Relaxed structures from a DFT study of Pt on Te's site in free-standing monolayer 2H-MoTe2

They can include metastable forms and reference structures, such as a clean host or a free molecule. Learned potentials proposed many of the starting structures, and made any amorphous part.

A slab (Mo36PtTe71, charge -1, net moment 1 μB), relaxed in HSE06:
108
Lattice="21.0747 0 0 -10.5374 18.2512 0 0 0 20" pbc="T T F"
Te 3.577 2.013 8.142
Te 17.498 2.014 8.141
Te 7.053 2.016 8.245
Te 14.021 2.016 8.245
Te -0.001 2.067 8.241
Te -1.764 5.083 8.221
Te 1.764 5.082 8.222
Te -8.794 17.241 8.203
Te 8.796 17.242 8.204
Te 10.537 2.02 8.277
Te 5.269 5.059 8.281
Te 8.785 5.069 8.266
Te 12.289 5.069 8.266
Te 15.806 5.059 8.282
Te -3.515 8.118 8.264
Te 0 8.132 8.261
Te 3.515 8.118 8.263
Te 7.025 8.112 8.278
Te 10.537 8.115 8.291
Te 14.05 8.112 8.278
Te -5.273 11.156 8.292
Te -1.759 11.157 8.271
Te 1.759 11.157 8.271
Te 5.273 11.156 8.292
Te 8.784 11.157 8.278
Te 12.291 11.157 8.279
Te -7.026 14.194 8.261
Te -3.51 14.19 8.264
Te 0 14.19 8.281
Te 3.511 14.19 8.264
Te 7.026 14.194 8.261
Te 10.537 14.211 8.296
Te -5.27 17.231 8.281
Te -1.75 17.225 8.257
Te 1.751 17.225 8.257
Te 5.271 17.232 8.282
Mo 3.467 0.037 10.013
Mo 7.05 0.006 10.043
Mo 14.025 0.006 10.044
Mo 17.609 0.038 10.013
Mo 1.914 3.008 9.955
Mo 5.277 2.979 10.026
Mo 15.797 2.978 10.027
Mo 19.159 3.011 9.954
Mo -3.495 6.092 10.039
Mo -0.001 6.104 10.029
Mo 3.496 6.091 10.039
Mo -8.753 15.252 10.045
Mo 8.753 15.253 10.045
Mo 10.538 18.238 9.981
Mo 8.777 3.042 10.053
Mo 12.298 3.042 10.054
Mo 7.04 6.079 10.056
Mo 10.537 6.071 10.062
Mo 14.034 6.079 10.056
Mo -1.764 9.134 10.056
Mo 1.764 9.133 10.056
Mo 5.265 9.116 10.065
Mo 8.773 9.133 10.069
Mo 12.302 9.133 10.069
Mo 15.809 9.116 10.065
Mo -3.504 12.177 10.063
Mo 0 12.158 10.062
Mo 3.504 12.177 10.063
Mo 7.04 12.183 10.066
Mo 10.537 12.164 10.066
Mo 14.035 12.183 10.066
Mo -5.27 15.185 10.051
Mo -1.765 15.211 10.057
Mo 1.766 15.211 10.057
Mo 5.27 15.185 10.051
Mo 0 18.229 10.053
Pt -0.004 2.151 11.482
Te 3.505 2.01 11.85
Te 7.025 2.018 11.839
Te 10.537 2.019 11.83
Te 14.05 2.018 11.84
Te 17.57 2.01 11.85
Te -1.735 5 11.796
Te 1.734 4.998 11.794
Te 5.254 5.037 11.801
Te 15.821 5.037 11.801
Te 8.779 5.061 11.85
Te -3.502 8.093 11.846
Te 0 8.105 11.833
Te 3.502 8.092 11.846
Te 10.537 8.109 11.844
Te -5.27 11.156 11.84
Te 5.27 11.156 11.84
Te -7.033 14.218 11.849
Te 0 14.195 11.836
Te 7.033 14.218 11.85
Te 10.537 14.234 11.814
Te -1.759 17.234 11.845
Te 1.759 17.234 11.845
Te -8.812 17.314 11.819
Te -5.295 17.252 11.792
Te 5.296 17.253 11.791
Te 8.814 17.315 11.819
Te 12.296 5.062 11.85
Te 7.019 8.101 11.851
Te 14.055 8.101 11.851
Te 1.757 11.15 11.85
Te -1.757 11.15 11.851
Te 8.783 11.161 11.859
Te 12.292 11.161 11.858
Te -3.515 14.2 11.851
Te 3.516 14.2 11.851

A slab (Mo36PtTe71, charge -2, net moment 2 μB), relaxed in HSE06:
108
Lattice="21.0747 0 0 -10.5374 18.2512 0 0 0 20" pbc="T T F"
Te -0.026 2.046 8.246
Te 3.575 1.998 8.153
Te 7.05 2.018 8.249
Te 17.492 2.019 8.173
Te -1.783 5.143 8.168
Te 1.741 5.063 8.236
Te -7.002 14.182 8.249
Te -8.722 17.202 8.152
Te 8.782 17.256 8.235
Te 10.535 2.024 8.277
Te 14.02 2.018 8.25
Te 5.255 5.056 8.282
Te 8.778 5.071 8.268
Te 12.286 5.072 8.269
Te 15.803 5.074 8.279
Te -3.517 8.148 8.25
Te -0.001 8.141 8.258
Te 3.509 8.115 8.256
Te 7.019 8.11 8.278
Te 10.532 8.117 8.287
Te 14.046 8.121 8.269
Te -5.264 11.162 8.277
Te -1.751 11.17 8.258
Te 1.761 11.161 8.266
Te 5.27 11.155 8.285
Te 8.781 11.163 8.278
Te 12.294 11.16 8.269
Te -3.493 14.191 8.254
Te 0.007 14.194 8.272
Te 3.511 14.192 8.266
Te 7.022 14.2 8.257
Te 10.545 14.217 8.282
Te -5.238 17.222 8.266
Te -1.74 17.227 8.253
Te 1.748 17.228 8.258
Te 5.246 17.228 8.257
Mo 19.155 3.146 9.945
Mo 3.513 0.002 10.007
Mo 7.062 -0.002 10.041
Mo 17.523 0.024 10.021
Mo 1.893 2.982 9.958
Mo 5.273 2.981 10.028
Mo 15.78 3.004 10.027
Mo -3.489 6.13 10.027
Mo -0.042 6.109 10.021
Mo 3.484 6.097 10.036
Mo 14.033 6.096 10.049
Mo 1.767 9.138 10.049
Mo -1.763 9.158 10.045
Mo -8.724 15.24 10.028
Mo -5.246 15.182 10.041
Mo 5.265 15.198 10.049
Mo 8.758 15.23 10.036
Mo -10.415 18.165 9.958
Mo 3.485 18.245 10.045
Mo 8.776 3.044 10.054
Mo 12.292 3.043 10.054
Mo 7.028 6.077 10.055
Mo 10.531 6.077 10.061
Mo -5.269 9.131 10.054
Mo 5.257 9.117 10.061
Mo 8.771 9.134 10.064
Mo 12.298 9.138 10.061
Mo -7.027 12.175 10.054
Mo -3.495 12.181 10.053
Mo 0.003 12.167 10.055
Mo 3.505 12.174 10.059
Mo 7.029 12.185 10.061
Mo 10.547 12.171 10.056
Mo -1.753 15.21 10.051
Mo 1.761 15.212 10.055
Mo 0 18.233 10.053
Pt -0.107 2.086 11.397
Te 3.499 1.991 11.841
Te 7.022 2.016 11.835
Te 10.535 2.022 11.832
Te 14.049 2.021 11.836
Te 17.571 2.034 11.826
Te 1.707 4.984 11.771
Te 5.235 5.037 11.8
Te -1.756 5.068 11.829
Te 8.772 5.065 11.847
Te 12.296 5.069 11.842
Te 15.825 5.062 11.789
Te -3.505 8.122 11.835
Te -0.004 8.114 11.818
Te 3.495 8.092 11.843
Te 7.014 8.103 11.844
Te 10.535 8.115 11.839
Te 14.053 8.114 11.843
Te -5.263 11.162 11.832
Te -1.752 11.161 11.845
Te 1.757 11.152 11.843
Te 5.268 11.156 11.837
Te 8.785 11.171 11.845
Te 12.295 11.167 11.848
Te -7.014 14.207 11.835
Te -3.502 14.198 11.844
Te 0.004 14.196 11.836
Te 3.516 14.199 11.843
Te 7.035 14.224 11.843
Te 10.551 14.243 11.8
Te -5.266 17.238 11.794
Te -1.751 17.232 11.844
Te 1.755 17.234 11.844
Te 5.267 17.243 11.819
Te -8.754 17.27 11.841
Te 8.834 17.325 11.773

A slab (Mo36PtTe71, charge +2, net moment 2 μB), relaxed in rev-vdW-DF2:
108
Lattice="21.2289 0 0 -10.6145 18.3848 0 0 0 20" pbc="T T F"
Te 3.546 2.052 8.137
Te 17.683 2.052 8.137
Te -1.78 5.11 8.136
Te 1.78 5.109 8.137
Te -8.849 17.353 8.135
Te 8.849 17.353 8.137
Te 0 2.043 8.182
Te 7.081 2.049 8.217
Te 10.615 2.045 8.226
Te 14.148 2.049 8.217
Te 5.301 5.104 8.227
Te 8.849 5.11 8.227
Te 12.38 5.11 8.227
Te 15.928 5.104 8.227
Te -3.546 8.172 8.217
Te 0 8.157 8.233
Te 3.545 8.172 8.217
Te 7.08 8.173 8.227
Te 10.614 8.171 8.222
Te 14.149 8.173 8.227
Te -5.309 11.235 8.226
Te -1.771 11.234 8.225
Te 1.771 11.234 8.225
Te 5.309 11.235 8.226
Te 8.846 11.231 8.227
Te 12.383 11.231 8.227
Te -7.079 14.293 8.217
Te -3.541 14.299 8.225
Te 0 14.3 8.228
Te 3.541 14.299 8.225
Te 7.079 14.293 8.217
Te 10.615 14.307 8.227
Te -5.32 17.371 8.233
Te -1.77 17.366 8.225
Te 1.77 17.366 8.225
Te 5.32 17.371 8.233
Mo 3.468 0.041 9.999
Mo 7.072 0.016 10.032
Mo 10.614 0.004 10.04
Mo 14.157 0.016 10.033
Mo 17.76 0.041 10
Mo 5.273 3.037 10.019
Mo 15.956 3.037 10.019
Mo 1.837 3.104 9.956
Mo 8.843 3.066 10.039
Mo 12.387 3.066 10.039
Mo 19.392 3.105 9.955
Mo 0 6.048 10
Mo -3.496 6.113 10.018
Mo 3.497 6.113 10.019
Mo 7.074 6.127 10.036
Mo 10.614 6.138 10.043
Mo 14.155 6.128 10.036
Mo -5.307 9.189 10.039
Mo -1.781 9.181 10.032
Mo 1.781 9.181 10.033
Mo 5.307 9.19 10.039
Mo 8.853 9.188 10.043
Mo 12.376 9.188 10.043
Mo -7.079 12.259 10.039
Mo -3.541 12.255 10.04
Mo 0 12.252 10.039
Mo 3.542 12.255 10.04
Mo 7.079 12.259 10.039
Mo 10.614 12.26 10.036
Mo -5.323 15.317 10.032
Mo -1.773 15.323 10.039
Mo 1.773 15.323 10.039
Mo 5.323 15.317 10.033
Mo -8.839 15.365 10.018
Mo 8.839 15.364 10.018
Mo 10.616 18.306 9.955
Pt -0.001 2.042 11.47
Te 3.479 2.046 11.842
Te 17.75 2.046 11.843
Te 7.056 2.05 11.845
Te 14.173 2.05 11.845
Te -1.742 5.055 11.843
Te 1.742 5.055 11.843
Te 5.288 5.096 11.825
Te 15.941 5.096 11.824
Te 0 8.126 11.814
Te 3.534 8.15 11.845
Te -3.534 8.15 11.845
Te -1.77 11.225 11.85
Te 1.77 11.225 11.85
Te -7.093 14.314 11.845
Te -3.548 14.304 11.85
Te 3.548 14.304 11.85
Te 7.093 14.314 11.845
Te 10.615 14.322 11.825
Te -8.877 17.414 11.843
Te -5.347 17.387 11.813
Te -1.778 17.37 11.85
Te 1.777 17.37 11.85
Te 5.347 17.387 11.814
Te 8.878 17.413 11.842
Te 10.615 2.045 11.854
Te 8.843 5.108 11.853
Te 12.386 5.108 11.853
Te 7.076 8.169 11.853
Te 10.615 8.171 11.865
Te 14.153 8.169 11.853
Te -5.309 11.235 11.853
Te 5.309 11.235 11.854
Te 8.848 11.237 11.853
Te 12.381 11.237 11.853
Te 0 14.3 11.85

A slab (Mo36PtTe71, charge +1, net moment 1 μB), relaxed in rev-vdW-DF2:
108
Lattice="21.2289 0 0 -10.6145 18.3848 0 0 0 20" pbc="T T F"
Te -1.782 5.116 8.132
Te -8.844 17.347 8.132
Te 0.003 2.044 8.182
Te 7.082 2.047 8.223
Te 10.612 2.045 8.248
Te 14.148 2.048 8.231
Te 3.543 2.056 8.157
Te 17.687 2.054 8.164
Te 1.783 5.105 8.156
Te 8.844 5.107 8.241
Te 12.379 5.106 8.24
Te 15.924 5.104 8.238
Te -3.544 8.173 8.225
Te 0.003 8.158 8.245
Te 3.545 8.174 8.223
Te 7.076 8.169 8.241
Te 10.609 8.168 8.244
Te 14.146 8.171 8.235
Te -5.309 11.234 8.24
Te -1.768 11.237 8.23
Te 1.774 11.236 8.235
Te 5.308 11.232 8.248
Te 8.843 11.231 8.24
Te 12.38 11.23 8.235
Te -7.078 14.293 8.226
Te -3.536 14.3 8.23
Te 0.004 14.302 8.245
Te 3.545 14.302 8.239
Te 7.078 14.293 8.231
Te 10.613 14.303 8.237
Te -5.317 17.372 8.245
Te -1.766 17.367 8.236
Te 1.775 17.368 8.24
Te 5.32 17.37 8.247
Te 8.854 17.355 8.164
Te 5.299 5.102 8.252
Mo 3.46 0.032 10.002
Mo 7.079 0.019 10.041
Mo 14.16 0.017 10.048
Mo 17.75 0.034 10.018
Mo 5.284 3.022 10.03
Mo 15.949 3.041 10.032
Mo 1.805 3.086 9.961
Mo 19.416 3.125 9.959
Mo -0.01 6.044 10.002
Mo -3.499 6.112 10.023
Mo 3.49 6.129 10.03
Mo 14.152 6.129 10.046
Mo -1.782 9.19 10.037
Mo 1.787 9.186 10.04
Mo 15.92 9.183 10.046
Mo 0.001 12.248 10.048
Mo -3.535 12.259 10.046
Mo 10.615 12.256 10.046
Mo 14.143 12.259 10.046
Mo -5.315 15.311 10.037
Mo -1.776 15.326 10.048
Mo 5.325 15.319 10.048
Mo -8.841 15.363 10.023
Mo 8.84 15.355 10.032
Mo 10.645 18.316 9.96
Mo 8.833 3.067 10.053
Mo 12.391 3.066 10.053
Mo 7.079 6.13 10.052
Mo 10.613 6.126 10.056
Mo 5.304 9.18 10.053
Mo 8.843 9.192 10.056
Mo 12.38 9.19 10.052
Mo 3.538 12.261 10.053
Mo 7.081 12.261 10.053
Mo 1.78 15.327 10.052
Mo 0.003 18.382 10.053
Pt -0.051 2.014 11.514
Te 3.466 2.042 11.836
Te 17.762 2.056 11.841
Te 1.732 5.046 11.837
Te 5.28 5.091 11.827
Te 15.941 5.101 11.833
Te -0.001 8.124 11.811
Te -3.531 8.151 11.847
Te -7.091 14.315 11.847
Te 10.619 14.319 11.833
Te -5.348 17.387 11.812
Te 5.346 17.385 11.832
Te 8.892 17.417 11.841
Te 7.055 2.044 11.862
Te 10.612 2.044 11.86
Te 14.175 2.051 11.86
Te -1.741 5.064 11.852
Te 8.839 5.106 11.868
Te 12.387 5.107 11.865
Te 3.529 8.152 11.862
Te 7.072 8.166 11.868
Te 10.612 8.17 11.867
Te 14.153 8.168 11.862
Te -5.308 11.234 11.852
Te -1.769 11.226 11.857
Te 1.769 11.225 11.859
Te 5.307 11.233 11.86
Te 8.848 11.238 11.865
Te 12.382 11.237 11.862
Te -3.546 14.304 11.858
Te 0 14.299 11.853
Te 3.549 14.305 11.863
Te 7.095 14.314 11.859
Te -8.869 17.409 11.853
Te -1.778 17.368 11.859
Te 1.78 17.37 11.863

A slab (Mo36PtTe71), relaxed in rev-vdW-DF2:
108
Lattice="21.2289 0 0 -10.6145 18.3848 0 0 0 20" pbc="T T F"
Te 3.544 2.057 8.143
Te 17.684 2.056 8.142
Te -1.784 5.104 8.142
Te 1.784 5.105 8.142
Te -8.854 17.351 8.143
Te 8.854 17.351 8.142
Te 0 2.042 8.159
Te 7.081 2.045 8.214
Te 10.614 2.044 8.244
Te 14.147 2.045 8.213
Te 5.302 5.104 8.241
Te 8.846 5.108 8.23
Te 12.383 5.107 8.23
Te 15.927 5.103 8.24
Te -3.543 8.174 8.213
Te 0 8.156 8.238
Te 3.543 8.174 8.213
Te 7.077 8.171 8.23
Te 10.615 8.171 8.245
Te 14.152 8.171 8.229
Te -5.308 11.235 8.243
Te -1.77 11.235 8.222
Te 1.77 11.234 8.222
Te 5.309 11.235 8.244
Te 8.846 11.234 8.23
Te 12.383 11.234 8.23
Te -7.076 14.294 8.213
Te -3.539 14.3 8.222
Te 0 14.299 8.239
Te 3.539 14.299 8.222
Te 7.075 14.294 8.213
Te 10.615 14.305 8.24
Te -5.32 17.371 8.238
Te -1.77 17.365 8.222
Te 1.769 17.364 8.222
Te 5.319 17.37 8.238
Mo 1.799 3.082 9.942
Mo 19.429 3.081 9.942
Mo 10.614 18.349 9.942
Mo 3.468 0.04 9.993
Mo 7.083 0.016 10.03
Mo 14.146 0.016 10.03
Mo 17.76 0.04 9.993
Mo 5.286 3.027 10.018
Mo 15.942 3.026 10.017
Mo 8.829 3.069 10.042
Mo 12.399 3.069 10.042
Mo 0 6.047 9.992
Mo -3.495 6.128 10.016
Mo 3.494 6.129 10.017
Mo 7.082 6.132 10.04
Mo 10.615 6.119 10.047
Mo 14.147 6.132 10.039
Mo -1.786 9.19 10.029
Mo 1.786 9.19 10.03
Mo 5.303 9.177 10.042
Mo 8.837 9.197 10.047
Mo 12.392 9.197 10.046
Mo 15.925 9.177 10.041
Mo 0 12.242 10.037
Mo 10.615 12.249 10.04
Mo -3.528 12.262 10.039
Mo 3.528 12.262 10.039
Mo 7.088 12.268 10.042
Mo 14.141 12.268 10.041
Mo -5.318 15.307 10.03
Mo -1.781 15.328 10.037
Mo 1.781 15.328 10.037
Mo 5.318 15.307 10.03
Mo -8.823 15.358 10.017
Mo 8.823 15.357 10.017
Mo 0 18.374 10.039
Pt 0 2.042 11.555
Te 3.463 2.047 11.822
Te 7.053 2.044 11.848
Te 10.614 2.042 11.84
Te 14.175 2.043 11.848
Te 17.765 2.047 11.822
Te -1.736 5.04 11.821
Te 1.735 5.04 11.822
Te 5.282 5.093 11.814
Te 15.946 5.092 11.813
Te 0 8.122 11.798
Te -3.527 8.15 11.847
Te 3.527 8.151 11.848
Te 10.615 8.171 11.849
Te -5.306 11.235 11.839
Te -1.768 11.225 11.849
Te 1.768 11.225 11.849
Te 5.306 11.236 11.84
Te -7.089 14.318 11.848
Te -3.546 14.306 11.849
Te 0 14.299 11.836
Te 3.546 14.306 11.849
Te 7.089 14.319 11.848
Te 10.614 14.327 11.814
Te -8.887 17.426 11.822
Te -5.35 17.388 11.799
Te -1.779 17.367 11.849
Te 1.778 17.367 11.849
Te 5.349 17.388 11.799
Te 8.886 17.425 11.821
Te 8.839 5.105 11.858
Te 12.39 5.104 11.857
Te 7.071 8.167 11.858
Te 14.158 8.167 11.857
Te 8.847 11.242 11.858
Te 12.383 11.242 11.857

A slab (Mo36PtTe71, charge -1, net moment 1 μB), relaxed in rev-vdW-DF2:
108
Lattice="21.2289 0 0 -10.6145 18.3848 0 0 0 20" pbc="T T F"
Te 3.587 2.038 8.128
Te 17.64 2.037 8.125
Te 7.101 2.035 8.218
Te 14.127 2.034 8.217
Te 0.001 2.083 8.206
Te -1.78 5.114 8.18
Te 1.78 5.114 8.179
Te 8.848 5.108 8.24
Te 12.38 5.108 8.239
Te -3.543 8.176 8.233
Te 3.543 8.176 8.234
Te 7.077 8.175 8.249
Te 14.151 8.175 8.249
Te -1.77 11.234 8.241
Te 1.77 11.234 8.24
Te -7.077 14.305 8.235
Te -3.537 14.296 8.237
Te 3.536 14.296 8.236
Te 7.078 14.305 8.234
Te -8.859 17.373 8.178
Te -1.765 17.354 8.231
Te 1.764 17.354 8.23
Te 8.859 17.374 8.177
Te 10.614 2.038 8.252
Te 5.304 5.099 8.259
Te 15.924 5.099 8.257
Te 0 8.162 8.257
Te 10.614 8.178 8.263
Te -5.31 11.24 8.264
Te 5.311 11.24 8.264
Te 8.848 11.245 8.252
Te 12.381 11.245 8.252
Te 0 14.293 8.253
Te 10.615 14.323 8.268
Te -5.311 17.366 8.255
Te 5.31 17.365 8.253
Mo 3.491 0.046 10.012
Mo 7.1 0.011 10.04
Mo 14.129 0.01 10.039
Mo 17.736 0.045 10.01
Mo 5.312 3.002 10.024
Mo 15.917 3.002 10.022
Mo 1.904 3.061 9.955
Mo 12.391 3.066 10.049
Mo 19.322 3.058 9.952
Mo -3.506 6.134 10.034
Mo 0.001 6.082 10.026
Mo 3.505 6.135 10.036
Mo -1.783 9.197 10.049
Mo 1.783 9.198 10.05
Mo -5.307 15.304 10.047
Mo 5.307 15.304 10.046
Mo -8.818 15.371 10.043
Mo 8.819 15.371 10.042
Mo 0 18.365 10.048
Mo 10.615 18.379 9.984
Mo 8.837 3.066 10.05
Mo 7.09 6.129 10.051
Mo 10.614 6.119 10.058
Mo 14.139 6.129 10.05
Mo 5.304 9.182 10.06
Mo 8.838 9.204 10.064
Mo 12.391 9.204 10.064
Mo 15.925 9.181 10.059
Mo 0 12.243 10.055
Mo -7.089 12.276 10.061
Mo -3.526 12.265 10.057
Mo 3.526 12.265 10.057
Mo 7.089 12.277 10.061
Mo 10.615 12.262 10.062
Mo -1.778 15.323 10.051
Mo 1.777 15.323 10.051
Pt -0.001 2.157 11.476
Te 10.614 2.036 11.848
Te -1.75 5.03 11.829
Te 1.75 5.033 11.833
Te 5.289 5.079 11.816
Te 15.94 5.078 11.815
Te 0 8.138 11.828
Te 10.614 14.346 11.835
Te -8.877 17.446 11.844
Te -5.334 17.385 11.811
Te 5.334 17.385 11.81
Te 8.876 17.446 11.842
Te 3.512 2.036 11.862
Te 7.072 2.036 11.86
Te 14.157 2.036 11.858
Te 17.716 2.035 11.86
Te 8.842 5.102 11.868
Te 12.387 5.102 11.867
Te -3.529 8.151 11.864
Te 3.529 8.152 11.865
Te 7.072 8.165 11.87
Te 10.614 8.172 11.862
Te 14.157 8.164 11.868
Te -5.307 11.239 11.855
Te -1.768 11.227 11.868
Te 1.768 11.228 11.868
Te 5.307 11.24 11.855
Te 8.847 11.249 11.875
Te 12.382 11.249 11.875
Te -7.084 14.327 11.867
Te -3.54 14.305 11.867
Te 0 14.297 11.852
Te 3.541 14.305 11.866
Te 7.084 14.328 11.867
Te -1.773 17.362 11.862
Te 1.773 17.362 11.862

A slab (Mo36PtTe71, charge -2, net moment 2 μB), relaxed in rev-vdW-DF2:
108
Lattice="21.2289 0 0 -10.6145 18.3848 0 0 0 20" pbc="T T F"
Te 3.567 2.035 8.145
Te 17.666 2.035 8.146
Te -1.773 5.134 8.146
Te 1.777 5.136 8.145
Te -8.824 17.346 8.146
Te 8.827 17.346 8.146
Te 0.002 2.044 8.204
Te 7.091 2.036 8.215
Te 10.616 2.04 8.248
Te 14.141 2.036 8.215
Te 8.846 5.106 8.236
Te 12.387 5.106 8.236
Te -3.536 8.186 8.215
Te 0.002 8.178 8.237
Te 3.54 8.187 8.215
Te 7.076 8.171 8.236
Te 14.156 8.172 8.236
Te -5.303 11.238 8.248
Te -1.765 11.245 8.222
Te 1.768 11.245 8.222
Te 5.306 11.238 8.248
Te 8.846 11.238 8.236
Te 12.386 11.238 8.236
Te -7.062 14.293 8.215
Te -3.528 14.298 8.222
Te 0.002 14.3 8.238
Te 3.531 14.298 8.222
Te 7.065 14.293 8.215
Te -5.3 17.362 8.238
Te -1.761 17.358 8.222
Te 1.764 17.358 8.222
Te 5.303 17.361 8.238
Te 5.295 5.1 8.251
Te 15.937 5.1 8.25
Te 10.616 8.172 8.253
Te 10.616 14.316 8.251
Mo 1.872 3.124 9.942
Mo 19.361 3.121 9.945
Mo 10.616 18.271 9.945
Mo 3.511 0.017 10.002
Mo 7.101 0.002 10.031
Mo 14.131 0.002 10.031
Mo 17.72 0.017 10.003
Mo 5.303 3.011 10.017
Mo 15.928 3.012 10.017
Mo 8.835 3.066 10.044
Mo 12.397 3.066 10.043
Mo 0.002 6.096 10.002
Mo 7.082 6.131 10.04
Mo 10.616 6.117 10.05
Mo 14.15 6.131 10.04
Mo -3.488 6.151 10.017
Mo 3.49 6.151 10.017
Mo -5.3 9.183 10.043
Mo -1.78 9.213 10.03
Mo 1.784 9.213 10.031
Mo 5.303 9.183 10.043
Mo 8.837 9.2 10.05
Mo 12.396 9.2 10.05
Mo -7.081 12.268 10.043
Mo -3.519 12.268 10.041
Mo 0.002 12.251 10.039
Mo 3.522 12.267 10.041
Mo 7.084 12.267 10.044
Mo 10.616 12.253 10.04
Mo -5.295 15.301 10.031
Mo -1.773 15.325 10.039
Mo 1.776 15.324 10.039
Mo 5.298 15.301 10.031
Mo -8.8 15.352 10.018
Mo 8.803 15.353 10.018
Mo 0.001 18.365 10.041
Pt 0.002 2.045 11.397
Te 3.482 2.038 11.829
Te 7.062 2.035 11.848
Te 10.616 2.038 11.838
Te 14.17 2.035 11.848
Te 17.748 2.038 11.829
Te -1.735 5.061 11.828
Te 1.737 5.061 11.828
Te 5.27 5.086 11.8
Te 15.961 5.086 11.801
Te 0.002 8.15 11.803
Te -3.521 8.163 11.848
Te 3.524 8.163 11.848
Te 10.616 8.172 11.847
Te -5.3 11.239 11.838
Te 5.304 11.239 11.839
Te -7.075 14.318 11.848
Te 0.002 14.3 11.84
Te 7.078 14.318 11.848
Te 10.616 14.343 11.801
Te -8.868 17.415 11.829
Te -5.324 17.376 11.804
Te 5.327 17.375 11.804
Te 8.87 17.415 11.829
Te 8.837 5.103 11.855
Te 12.395 5.103 11.855
Te 7.069 8.165 11.855
Te 14.164 8.166 11.855
Te -1.764 11.235 11.853
Te 1.767 11.235 11.853
Te 8.848 11.247 11.855
Te 12.384 11.247 11.855
Te -3.536 14.304 11.853
Te 3.539 14.304 11.853
Te -1.77 17.361 11.853
Te 1.773 17.362 11.853
